Relaxed structures: Pnma Cs2S(001) on Fm-3m CaSe(100)

3 cells of Cs2S(001) on 8 of CaSe(100), with [100] along [011]; the film is strained by +4.3% and −1.1% in the plane and −1.3% along its normal. The learned potential PET-MAD placed the film on the substrate, for up to three pairs of terminations. DFT then relaxed up to 6 Å on each side of the interface, with the rest of the substrate held and the rest of the film rigid, and the same atoms of each slab alone.

The interface (56 Ca, 48 Cs, 24 S and 56 Se atoms), relaxed in r2SCAN+rVV10:
184
Lattice="8.3727 0 0 0 16.7454 0 0 0 53.76" pbc="T T F"
Se 2.094 2.092 7.035
Se 6.28 2.092 7.035
Se 2.094 6.279 7.035
Se 6.28 6.279 7.035
Se 2.094 10.465 7.035
Se 6.28 10.465 7.035
Se 2.094 14.651 7.035
Se 6.28 14.651 7.035
Ca 0.001 -0.001 7.147
Ca 4.187 -0.001 7.147
Ca 0.001 4.185 7.147
Ca 4.187 4.185 7.147
Ca 0.001 8.372 7.147
Ca 4.187 8.372 7.147
Ca 0.001 12.558 7.147
Ca 4.187 12.558 7.147
Se 4.185 -0.001 10.042
Se 8.371 -0.001 10.042
Ca 2.094 2.093 10.001
Ca 6.28 2.093 10.001
Se 4.185 4.186 10.042
Se 8.371 4.186 10.042
Ca 2.094 6.279 10.001
Ca 6.28 6.279 10.001
Se 4.185 8.372 10.042
Se 8.371 8.372 10.042
Ca 2.094 10.466 10.001
Ca 6.28 10.466 10.001
Se 4.185 12.559 10.042
Se 8.371 12.559 10.042
Ca 2.094 14.652 10.001
Ca 6.28 14.652 10.001
Ca 0 0 12.98
Ca 4.186 0 12.98
Se 2.093 2.093 12.98
Se 6.279 2.093 12.98
Ca 0 4.186 12.98
Ca 4.186 4.186 12.98
Se 2.093 6.279 12.98
Se 6.279 6.279 12.98
Ca 0 8.373 12.98
Ca 4.186 8.373 12.98
Se 2.093 10.466 12.98
Se 6.279 10.466 12.98
Ca 0 12.559 12.98
Ca 4.186 12.559 12.98
Se 2.093 14.652 12.98
Se 6.279 14.652 12.98
Se 0 0 15.94
Se 4.186 0 15.94
Ca 2.093 2.093 15.94
Ca 6.279 2.093 15.94
Se 0 4.186 15.94
Se 4.186 4.186 15.94
Ca 2.093 6.279 15.94
Ca 6.279 6.279 15.94
Se 0 8.373 15.94
Se 4.186 8.373 15.94
Ca 2.093 10.466 15.94
Ca 6.279 10.466 15.94
Se 0 12.559 15.94
Se 4.186 12.559 15.94
Ca 2.093 14.652 15.94
Ca 6.279 14.652 15.94
Ca 0 0 18.9
Ca 4.186 0 18.9
Se 2.093 2.093 18.9
Se 6.279 2.093 18.9
Ca 0 4.186 18.9
Ca 4.186 4.186 18.9
Se 2.093 6.279 18.9
Se 6.279 6.279 18.9
Ca 0 8.373 18.9
Ca 4.186 8.373 18.9
Se 2.093 10.466 18.9
Se 6.279 10.466 18.9
Ca 0 12.559 18.9
Ca 4.186 12.559 18.9
Se 2.093 14.652 18.9
Se 6.279 14.652 18.9
Se 4.182 4.178 21.782
Ca 2.09 6.277 21.833
Se 4.182 8.377 21.782
Se 4.173 12.575 21.808
Se 4.174 16.724 21.806
Se 0.009 0.006 21.913
Ca 2.061 2.051 21.884
Ca 6.311 2.053 21.86
Se 0.001 4.194 21.861
Ca 6.279 6.278 21.859
Se 0.002 8.361 21.86
Ca 2.062 10.502 21.886
Ca 6.311 10.502 21.859
Se 0.011 12.548 21.915
Ca 6.351 14.65 21.876
Ca 2.022 14.651 21.967
Ca 4.166 4.183 24.575
Ca 4.17 8.366 24.575
Ca 4.205 12.569 24.607
Ca 4.206 16.725 24.605
Ca 0.029 4.204 24.742
Ca 0.027 8.347 24.74
Se 6.228 2.14 24.797
Se 2.124 6.275 24.835
Se 6.229 10.411 24.798
Se 6.28 14.647 24.798
Se 2.143 2.118 24.911
Se 6.235 6.275 24.91
Se 2.147 10.418 24.93
Se 2.178 14.646 25.129
Ca 8.336 0.089 25.431
Ca 8.339 12.455 25.434
Cs 6.222 3.631 27.998
Cs 6.233 8.897 27.992
Cs 5.96 14.636 28.147
S 8.03 0.581 28.159
S 8.033 11.948 28.16
Cs 3.049 0.713 28.375
Cs 3.055 11.809 28.378
Cs 3.089 6.29 28.507
S 8.212 6.262 28.867
Cs 0.673 14.636 30.15
Cs 0.73 3.345 30.256
Cs 0.728 9.179 30.26
S 4.031 3.37 30.535
S 4.035 9.152 30.533
S 3.878 14.632 30.669
Cs 6.197 11.862 31.25
Cs 6.197 0.663 31.252
Cs 6.181 6.261 31.471
Cs 2.011 0.679 32.781
Cs 2.011 6.261 32.781
Cs 2.011 11.843 32.781
S 8.177 3.459 33.489
S 8.177 9.041 33.489
S 8.177 14.622 33.489
Cs 4.746 3.471 33.842
Cs 4.746 9.053 33.842
Cs 4.746 14.635 33.842
Cs 7.242 0.679 35.337
Cs 7.242 6.261 35.337
Cs 7.242 11.843 35.337
S 3.814 0.692 35.693
S 3.814 6.273 35.693
S 3.814 11.855 35.693
Cs 1.602 3.474 36.398
Cs 1.602 9.055 36.398
Cs 1.602 14.637 36.398
Cs 5.79 3.471 37.925
Cs 5.79 9.053 37.925
Cs 5.79 14.635 37.925
S 8.003 0.689 38.624
S 8.003 6.271 38.624
S 8.003 11.852 38.624
Cs 3.057 0.679 38.982
Cs 3.057 6.261 38.982
Cs 3.057 11.843 38.982
Cs 0.559 3.469 40.48
Cs 0.559 9.05 40.48
Cs 0.559 14.632 40.48
S 3.986 3.459 40.836
S 3.986 9.041 40.836
S 3.986 14.623 40.836
Cs 6.198 0.679 41.536
Cs 6.198 6.261 41.536
Cs 6.198 11.843 41.536
Cs 1.984 0.679 43.008
Cs 1.984 6.261 43.008
Cs 1.984 11.842 43.008
S 8.255 3.468 43.906
S 8.255 9.049 43.906
S 8.255 14.631 43.906
Cs 4.853 3.471 44.05
Cs 4.853 9.053 44.05
Cs 4.853 14.635 44.05
S 3.859 0.682 45.766
Cs 7.251 0.68 45.846
S 3.859 6.264 45.766
Cs 7.251 6.262 45.846
S 3.859 11.845 45.766
Cs 7.251 11.844 45.846
Cs 2.17 3.478 46.708
Cs 2.17 9.06 46.708
Cs 2.17 14.642 46.708

The strained slab of Pnma Cs2S(001) alone (48 Cs and 24 S atoms), relaxed in r2SCAN+rVV10:
72
Lattice="8.3727 0 0 0 16.7454 0 0 0 33.6" pbc="T T F"
Cs 6.336 3.468 7.313
Cs 6.338 9.045 7.313
Cs 6.331 14.628 7.312
Cs 3.058 0.673 8.166
S 8.041 0.673 8.191
Cs 3.064 6.255 8.174
S 8.047 6.255 8.2
Cs 3.058 11.838 8.169
S 8.042 11.838 8.193
Cs 0.669 3.459 9.905
Cs 0.67 9.047 9.906
Cs 0.666 14.627 9.904
S 4.068 3.462 10.054
S 4.069 9.046 10.054
S 4.064 14.628 10.054
Cs 6.168 0.673 10.956
Cs 6.171 6.254 10.962
Cs 6.167 11.836 10.957
Cs 1.999 0.666 12.419
Cs 1.999 6.248 12.419
Cs 1.999 11.83 12.419
S 8.164 3.446 13.127
S 8.164 9.028 13.127
S 8.164 14.609 13.127
Cs 4.734 3.458 13.48
Cs 4.734 9.04 13.48
Cs 4.734 14.622 13.48
Cs 7.23 0.666 14.975
Cs 7.23 6.248 14.975
Cs 7.23 11.83 14.975
S 3.802 0.679 15.331
S 3.802 6.26 15.331
S 3.802 11.842 15.331
Cs 1.59 3.461 16.036
Cs 1.59 9.043 16.036
Cs 1.59 14.624 16.036
Cs 5.778 3.458 17.563
Cs 5.778 9.04 17.563
Cs 5.778 14.622 17.563
S 7.99 0.676 18.262
S 7.99 6.258 18.262
S 7.99 11.839 18.262
Cs 3.045 0.666 18.62
Cs 3.045 6.248 18.62
Cs 3.045 11.83 18.62
Cs 0.546 3.456 20.118
Cs 0.546 9.038 20.118
Cs 0.546 14.619 20.118
S 3.974 3.446 20.474
S 3.974 9.028 20.474
S 3.974 14.61 20.474
Cs 6.186 0.666 21.174
Cs 6.186 6.248 21.174
Cs 6.186 11.83 21.174
Cs 1.972 0.666 22.646
Cs 1.972 6.248 22.646
Cs 1.972 11.83 22.646
S 8.243 3.455 23.544
S 8.243 9.037 23.544
S 8.243 14.618 23.544
Cs 4.841 3.458 23.688
Cs 4.841 9.04 23.688
Cs 4.841 14.622 23.688
S 3.846 0.669 25.404
S 3.846 6.251 25.404
S 3.846 11.833 25.404
Cs 7.239 0.668 25.484
Cs 7.239 6.249 25.484
Cs 7.239 11.831 25.484
Cs 2.158 3.465 26.346
Cs 2.158 9.047 26.346
Cs 2.158 14.629 26.346
